Relaxed structures from a DFT study of an O vacancy near the interface of amorphous SiO2 on amorphous InGaZnO4

They can include metastable forms and reference structures, such as a clean host or a free molecule. Learned potentials proposed many of the starting structures, and made any amorphous part.

A reaction's end (Ga20H2In20O149Si35Zn20, charge +2), relaxed in HSE06:
246
Lattice="11 0 0 0 11 0 0 0 26.3236" pbc="T T T"
O 4.77 10.302 0.015
Si 9.315 10.068 0.107
O 7.628 9.965 0.226
O 9.79 0.536 0.383
O 6.733 1.89 0.381
Zn 8.873 2.136 0.493
O 4.671 3.746 0.542
O 1.575 7.489 0.514
Zn 0.453 5.81 0.568
Ga 6.27 0.16 0.715
O 2.179 2.489 0.72
O 2.148 10.431 0.811
In 5.412 5.785 0.898
O 9.547 6.043 0.983
O 6.655 7.446 1.112
O 10.013 9.049 1.185
In 8.622 7.597 1.842
Ga 0.935 8.729 1.89
Zn 3.018 3.867 1.952
O 9.108 3.201 2.1
In 1.904 0.995 2.183
O 1.071 4.727 2.174
O 6.017 10.804 2.484
O 4.327 5.403 2.663
Zn 4.587 9.4 2.714
Ga 10.719 3.595 2.83
O 2.727 8.467 2.841
O 10.998 7.486 3.08
O 0.743 10.263 3.113
O 6.019 2.833 3.218
Zn 7.87 2.447 3.302
O 0.487 2.02 3.356
O 3.15 2.547 3.441
O 3.485 10.946 3.377
O 8.16 8.558 3.622
Zn 3.671 6.989 3.737
Ga 5.548 4.506 3.79
Zn 7.404 10.306 3.818
O 7.015 5.607 3.873
Zn 0.824 5.9 3.852
In 5.016 1.211 4.013
O 8.54 0.861 4.191
Ga 2.218 9.836 4.156
O 5.14 8.231 4.277
O 10.368 4.504 4.476
In 10.613 0.621 4.64
In 9.943 8.15 4.74
Zn 6.847 7.402 4.784
O 2.416 6.132 4.931
Ga 2.512 2.194 5.137
In 8.43 4.94 5.285
O 6.191 10.925 5.28
O 1.688 0.568 5.434
O 4.771 4.598 5.464
O 7.282 3.225 5.679
O 2.597 9.012 5.713
O 10.498 9.838 5.682
O 8.565 6.945 5.791
O 4.2 1.862 5.898
Zn 5.068 9.32 5.97
O 0.162 7.004 6.09
In 7.848 1.247 6.297
O 10.026 1.861 6.31
O 1.844 3.541 6.288
Zn 10.832 3.639 6.305
Ga 3.144 4.978 6.274
Ga 1.867 7.513 6.49
Ga 5.661 3.57 6.756
O 6.233 7.996 7.003
O 9.402 4.8 7.269
In 1.984 10.481 7.258
O 2.96 6.373 7.445
Ga 9.992 6.637 7.491
Zn 10.028 9.83 7.545
O 4.227 10.177 7.535
O 8.177 10.578 7.491
Ga 4.486 1.001 7.6
O 6.102 1.89 7.624
O 6.517 4.899 7.837
O 3.954 3.885 7.872
Ga 7.533 8.905 7.9
O 9.206 8.14 8.244
O 1.541 8.614 8.163
O 2.729 1.258 8.259
Zn 10.286 1.638 8.307
Ga 2.316 3.047 8.363
Zn 5.738 6.674 8.403
Ga 8.024 4.078 8.544
O 0.275 10.98 8.453
O 8.434 2.268 8.563
O 0.49 3.236 8.735
O 0.334 6.163 8.785
Ga 6.765 1.58 9.437
In 2.269 6.976 9.374
O 4.341 7.673 9.482
O 5.024 0.72 9.636
O 6.849 9.203 9.609
Zn 4.768 4.125 9.732
Ga 10.791 4.681 9.676
In 4.742 9.647 9.653
Zn 0.828 9.615 9.932
O 8.952 4.849 9.951
O 6.483 3.3 10.145
O 3.004 3.07 10.209
O 6.372 6.279 10.447
O 3.536 5.587 10.545
O 2.738 10.113 10.613
In 3.097 1.118 10.69
In 8.283 9.847 10.904
O 10.273 10.4 10.923
O 7.563 0.832 10.958
O 1.361 7.996 11.083
Ga 7.983 5.857 11.196
Ga 4.803 6.816 11.239
O 0.569 4.955 11.327
Zn 2.446 4.318 11.563
O 9.762 2.52 11.74
O 9.089 7.195 11.747
Ga 10.574 0.897 11.942
In 7.685 2.703 11.927
O 4.768 8.561 12.022
O 1.266 1.624 12.221
In 0.164 6.863 12.369
O 3.863 0.693 12.566
O 7.595 4.69 12.579
In 2.717 8.966 12.589
Zn 10.876 3.749 12.728
O 7.624 9.487 12.833
O 5.733 2.604 13.037
O 4.518 5.872 13.052
O 2.164 7.025 13.425
O 2.394 4.34 13.468
Zn 8.56 7.899 13.508
Ga 5.776 9.171 13.524
O 9.998 0.086 13.571
Si 4.967 1.279 13.622
O 10.366 5.373 13.718
O 10.476 8.405 13.743
O 6.022 0.073 13.838
In 5.921 4.513 13.777
Zn 7.96 0.164 13.864
Si 3.065 5.755 13.895
O 1.431 10.19 13.859
In 2.216 1.219 14.006
O 8.207 2.072 14.161
Si 10.869 9.868 14.25
H 10.706 2.685 14.313
O 6.672 7.707 14.36
O 4.096 9.237 14.507
O 4.022 1.652 14.865
Si 9.4 2.562 15.093
Si 9.828 5.456 15.233
O 8.695 6.63 15.365
O 6.415 5.266 15.53
O 3.466 5.762 15.467
Si 7.049 6.719 15.604
O 9.162 4.039 15.666
O 10.435 10.013 15.82
O 1.623 1.711 16.069
Si 4.1 9.61 16.091
O 0.077 5.743 16.181
O 9.88 1.544 16.277
H 0.675 1.816 16.271
O 5.443 10.441 16.386
O 2.791 10.464 16.536
O 7.941 10.854 16.477
Si 9.539 10.995 16.738
O 4.391 3.73 16.862
Si 3.634 5.151 16.96
O 6.69 7.395 17.012
O 4.199 8.34 17.058
Si 6.53 0.182 17.276
Si 2.417 0.838 17.288
O 6.227 1.774 17.282
O 2.148 4.96 17.593
Si 0.636 5.535 17.67
Si 4.92 2.573 17.844
Si 5.303 7.469 17.862
O 3.693 1.514 17.957
O 4.554 6.045 17.955
O 0.61 7.007 18.328
O 9.887 10.742 18.274
O 1.284 0.713 18.4
O 10.666 4.52 18.479
O 6.542 10.615 18.781
Si 10.878 0.644 19.196
O 10.13 2.064 19.278
O 5.321 3.166 19.29
O 5.789 8.119 19.264
O 2.637 8.122 19.619
Si 10.385 3.578 19.766
Si 1.208 7.378 19.769
Si 5.918 9.621 19.901
O 4.384 9.976 20.296
O 3.143 3.953 20.458
O 0.157 0.004 20.625
Si 4.734 3.853 20.625
O 1.416 6.004 20.57
O 0.223 8.378 20.562
O 0.691 3.499 20.688
O 9.147 4.114 20.669
O 5.251 5.375 20.828
Si 3.375 8.854 20.868
Si 1.812 4.548 21.116
O 6.764 9.747 21.251
Si 0.64 9.689 21.429
O 4.093 7.686 21.741
O 2.234 9.635 21.702
O 5.076 2.975 21.929
Si 5.025 6.402 22.058
Si 8.866 3.963 22.261
O 6.492 6.933 22.409
O 7.615 2.995 22.514
O 1.931 4.699 22.706
O 8.915 8.009 22.824
O 10.919 9.701 22.847
Si 6.828 10.351 22.772
O 6.144 0.812 22.862
Si 6.176 2.41 22.962
O 10.217 3.447 22.971
O 8.554 5.395 22.99
O 8.418 10.581 23.047
Si 7.866 6.858 23.206
O 4.375 5.55 23.298
Si 9.46 9.418 23.431
O 6.181 9.358 23.841
Si 2.939 5.051 23.9
O 5.811 2.886 24.474
Si 10.598 3.463 24.548
O 2.389 6.336 24.728
O 0.752 2.37 24.82
O 2.993 3.688 24.789
O 7.591 6.896 24.811
O 9.63 9.345 25.021
O 2.989 0.915 25.108
O 2.845 9.08 25.065
O 10.909 4.946 25.162
O 9.149 3.192 25.264
Si 2.26 2.362 25.422
In 8.718 5.266 25.628
In 6.209 8.441 25.626
Si 2.772 7.574 25.702
Si 3.168 10.472 25.875
Si 5.969 3.209 26.052
O 4.325 7.278 26.178
O 6.894 4.542 26.296

A reaction's end (Ga20H2In20O149Si35Zn20, charge +2), relaxed in HSE06:
246
Lattice="11 0 0 0 11 0 0 0 26.3236" pbc="T T T"
O 4.754 10.293 0.04
Si 9.323 10.078 0.099
O 7.634 9.967 0.208
O 9.788 0.543 0.413
O 6.728 1.89 0.391
Zn 8.865 2.14 0.521
O 1.591 7.472 0.507
O 4.667 3.753 0.55
Zn 0.465 5.8 0.552
Ga 6.271 0.154 0.703
O 2.172 2.474 0.712
O 2.12 10.401 0.805
In 5.424 5.791 0.899
O 9.561 6.034 0.983
O 6.674 7.447 1.109
O 10.027 9.048 1.164
In 8.644 7.597 1.834
Zn 3.029 3.864 1.93
Ga 0.956 8.744 1.862
O 9.12 3.208 2.122
In 1.903 0.99 2.172
O 1.087 4.732 2.17
O 6.028 10.806 2.475
O 4.336 5.42 2.659
Zn 4.596 9.403 2.693
Ga 10.732 3.611 2.838
O 2.736 8.473 2.834
O 0.013 7.503 3.067
O 0.748 10.27 3.117
O 6.024 2.85 3.199
Zn 7.877 2.485 3.341
O 0.52 2.044 3.373
O 3.163 2.549 3.415
O 3.49 10.949 3.354
O 8.177 8.566 3.611
Zn 3.683 6.998 3.733
Ga 5.558 4.522 3.777
Zn 0.844 5.921 3.835
Zn 7.418 10.316 3.801
O 7.023 5.625 3.885
In 5.024 1.22 3.981
Ga 2.233 9.839 4.149
O 8.558 0.868 4.181
O 5.151 8.242 4.266
O 10.379 4.535 4.477
In 10.631 0.626 4.622
In 9.965 8.174 4.726
Zn 6.864 7.423 4.776
O 2.427 6.146 4.932
Ga 2.499 2.2 5.101
In 8.438 4.969 5.305
O 6.204 10.938 5.261
O 1.701 0.563 5.43
O 4.765 4.592 5.445
O 7.31 3.228 5.629
O 2.6 9.022 5.713
O 10.457 9.866 5.693
O 8.591 6.973 5.797
O 4.189 1.862 5.855
Zn 5.094 9.338 5.95
O 0.181 7.042 6.087
In 7.897 1.259 6.271
O 10.074 1.874 6.287
O 1.856 3.54 6.283
Zn 10.843 3.665 6.287
Ga 3.147 4.982 6.267
Ga 1.887 7.524 6.5
Ga 5.687 3.587 6.721
O 6.253 8.029 6.997
O 9.427 4.83 7.287
In 1.989 10.491 7.261
Ga 4.492 0.997 7.521
O 6.106 1.879 7.546
O 2.95 6.36 7.458
Ga 9.993 6.677 7.469
O 4.248 10.176 7.526
O 8.155 10.627 7.546
Zn 10.024 9.869 7.559
O 6.562 4.967 7.714
O 3.98 3.884 7.864
Ga 7.543 8.926 7.918
O 9.221 8.176 8.248
O 1.578 8.638 8.183
O 2.769 1.262 8.255
Zn 10.328 1.665 8.292
Ga 2.341 3.046 8.358
Zn 5.741 6.682 8.369
O 8.476 2.295 8.457
Ga 7.997 4.098 8.536
O 0.288 10.992 8.473
O 0.525 3.26 8.754
O 0.324 6.213 8.785
Ga 6.829 1.529 9.293
In 2.271 7.003 9.393
O 4.36 7.658 9.469
O 5.09 0.699 9.628
Ga 10.791 4.723 9.646
O 6.891 9.178 9.644
In 4.783 9.622 9.636
Zn 4.787 4.149 9.708
O 6.554 3.336 9.89
O 8.952 4.774 10.006
Zn 0.877 9.662 9.985
O 3.034 3.062 10.224
O 6.374 6.245 10.431
O 3.548 5.587 10.544
In 3.27 1.126 10.68
O 2.8 10.162 10.662
O 7.665 0.849 10.786
In 8.364 9.897 10.891
O 10.377 10.447 11.038
O 1.378 8.008 11.11
Ga 7.977 5.866 11.231
O 0.579 4.996 11.307
Ga 4.82 6.794 11.257
Zn 2.425 4.35 11.522
In 7.774 2.813 11.62
O 9.112 7.182 11.758
O 9.727 2.429 11.895
O 4.738 8.533 12.018
Ga 10.682 0.877 12.17
In 0.165 6.874 12.418
O 5.887 2.517 12.464
O 1.132 1.999 12.55
Zn 10.918 3.709 12.643
O 7.567 4.668 12.572
O 3.713 0.966 12.728
In 2.686 8.992 12.666
O 7.593 9.503 12.787
O 4.566 5.78 13.065
Si 5.125 1.433 13.4
O 2.188 6.946 13.421
O 2.469 4.289 13.485
Zn 8.529 7.92 13.499
Ga 5.765 9.15 13.492
O 9.905 0.046 13.673
O 5.965 0.105 13.722
O 10.403 5.249 13.742
O 1.327 10.132 13.737
Zn 7.926 0.172 13.844
In 5.875 4.23 13.781
O 10.41 8.346 13.838
Si 3.141 5.742 13.921
In 2.523 2.206 14.098
O 6.677 7.688 14.319
Si 10.855 9.832 14.3
O 8.031 2.057 14.406
H 10.687 2.46 14.534
O 4.106 9.21 14.483
O 4.631 2.459 14.57
H 0.091 2.325 15.187
Si 9.832 5.421 15.239
O 8.674 6.558 15.329
O 6.412 5.188 15.439
Si 9.011 2.499 15.528
O 3.464 5.722 15.501
Si 7.021 6.645 15.535
O 9.169 4.029 15.796
O 1.807 1.914 15.945
O 10.445 10.012 15.886
Si 4.069 9.654 16.056
O 0.07 5.719 16.194
O 5.397 10.54 16.295
O 2.758 10.51 16.426
O 9.625 1.495 16.572
O 7.901 10.674 16.578
O 6.656 7.327 16.944
Si 9.494 10.867 16.864
O 4.392 3.747 16.969
Si 3.62 5.152 17.019
Si 2.379 0.944 17.109
O 4.224 8.412 17.06
Si 6.486 0.163 17.278
O 6.269 1.778 17.293
O 2.13 4.979 17.632
Si 0.603 5.506 17.695
Si 5.306 7.488 17.833
O 3.714 1.454 17.881
Si 4.919 2.529 17.873
O 4.517 6.093 17.979
O 1.231 0.788 18.218
O 0.527 6.976 18.358
O 9.905 10.63 18.387
O 10.653 4.459 18.484
O 6.412 10.628 18.787
Si 10.944 0.627 19.163
O 5.825 8.109 19.236
O 10.123 2.004 19.341
O 5.309 3.063 19.346
O 2.585 8.063 19.633
Si 10.393 3.525 19.785
Si 1.135 7.361 19.791
Si 5.873 9.598 19.909
O 4.339 9.895 20.328
O 3.155 4.039 20.442
O 0.388 0.02 20.57
Si 4.73 3.813 20.646
O 1.314 5.994 20.614
O 0.176 8.394 20.57
O 0.712 3.466 20.694
O 9.152 4.084 20.675
O 5.352 5.295 20.858
Si 3.351 8.754 20.889
Si 1.798 4.551 21.121
O 6.736 9.747 21.248
Si 0.67 9.687 21.426
O 4.098 7.575 21.711
O 2.234 9.494 21.787
O 4.997 2.933 21.968
Si 5.067 6.335 22.064
Si 8.847 3.946 22.26
O 6.508 6.927 22.428
O 7.562 3.017 22.507
O 1.943 4.676 22.711
O 8.931 8.017 22.827
O 10.885 9.786 22.805
Si 6.795 10.343 22.772
O 6.118 0.804 22.878
Si 6.139 2.402 22.975
O 10.186 3.405 22.978
O 8.574 5.39 22.988
O 8.38 10.583 23.052
Si 7.893 6.856 23.207
O 4.406 5.497 23.309
Si 9.454 9.444 23.416
O 6.147 9.348 23.84
Si 2.959 5.017 23.899
O 5.798 2.877 24.491
Si 10.586 3.44 24.548
O 2.415 6.306 24.73
O 0.742 2.348 24.816
O 2.996 3.655 24.788
O 7.622 6.896 24.815
O 9.652 9.382 25.004
O 2.975 0.887 25.11
O 2.849 9.059 25.06
O 10.909 4.925 25.154
O 9.143 3.179 25.28
Si 2.25 2.338 25.414
In 8.725 5.255 25.631
In 6.226 8.429 25.618
Si 2.787 7.553 25.695
Si 3.158 10.447 25.877
Si 5.964 3.207 26.063
O 4.342 7.273 26.173
O 6.894 4.539 26.3
